Relaxed structures: Fm-3m Au(111) on P63/mmc WSe2(0001)

4 cells of Au(111) on 3 of WSe2(0001), with [1-10] along [1-100]; the film is strained by −1.7% and −1.7% in the plane and +2.4% along its normal. The learned potential PET-MAD placed the film on the substrate, for up to three pairs of terminations. DFT then relaxed up to 6 Å on each side of the interface, with the rest of the substrate held and the rest of the film rigid, and the same atoms of each slab alone.

The interface (Au20Se24W12), relaxed in r2SCAN+rVV10:
56
Lattice="0 5.7146 0 -4.949 -2.8573 0 0 0 50.4" pbc="T T F"
Se -4.942 0.946 7.228
Se -1.643 0.946 7.228
Se -3.293 3.803 7.228
W -4.945 -0.959 8.892
W -3.296 1.898 8.892
W -1.646 4.755 8.892
Se -4.945 0.945 10.552
Se -1.646 0.945 10.552
Se -3.295 3.802 10.552
Se -1.65 -0.952 13.868
Se -3.299 1.905 13.868
Se 0 1.905 13.868
W -3.299 -1.905 15.534
W -1.65 0.952 15.534
W 0 3.81 15.534
Se -1.65 -0.952 17.2
Se -3.299 1.905 17.2
Se 0 1.905 17.2
Se -3.299 -1.905 20.41
Se -1.65 0.952 20.41
Se 0 3.81 20.41
W -1.65 -0.952 22.076
W -3.299 1.905 22.076
W 0 1.905 22.076
Se -3.299 -1.905 23.742
Se -1.65 0.952 23.742
Se 0 3.81 23.742
Se -1.66 -0.95 27.032
Se -3.308 1.907 27.031
Se -0.011 1.906 27.031
W -3.31 -1.903 28.7
W -1.66 0.954 28.701
W -0.01 3.812 28.698
Se -1.657 -0.955 30.366
Se -3.312 1.908 30.366
Se -0.009 1.909 30.366
Au -1.497 4.502 33.315
Au -3.966 0.206 33.371
Au -1.491 1.649 33.378
Au -3.971 3.059 33.369
Au -3.123 -1.187 35.788
Au -0.653 0.242 35.791
Au -3.126 1.67 35.808
Au -0.654 3.108 35.79
Au -4.766 -1.161 38.189
Au -2.291 0.268 38.189
Au -4.766 1.696 38.189
Au -2.291 3.125 38.189
Au -3.941 0.265 40.623
Au -1.466 1.693 40.623
Au -3.941 3.122 40.623
Au -1.466 4.551 40.623
Au -3.115 -1.16 43.12
Au -0.641 0.269 43.12
Au -3.115 1.698 43.12
Au -0.641 3.126 43.12

The strained slab of Fm-3m Au(111) alone (Au20), relaxed in r2SCAN+rVV10:
20
Lattice="0 5.7146 0 -4.949 -2.8573 0 0 0 23.04" pbc="T T F"
Au -3.981 0.188 6.693
Au -1.507 1.617 6.693
Au -3.981 3.046 6.693
Au -1.507 4.475 6.693
Au -3.143 -1.209 9.127
Au -0.668 0.22 9.127
Au -3.142 1.648 9.127
Au -0.668 3.077 9.126
Au -4.782 -1.185 11.523
Au -2.307 0.244 11.523
Au -4.782 1.672 11.523
Au -2.307 3.101 11.523
Au -3.957 0.241 13.958
Au -1.483 1.67 13.958
Au -3.957 3.098 13.958
Au -1.483 4.527 13.958
Au -3.132 -1.184 16.454
Au -0.657 0.245 16.454
Au -3.132 1.674 16.454
Au -0.657 3.102 16.454
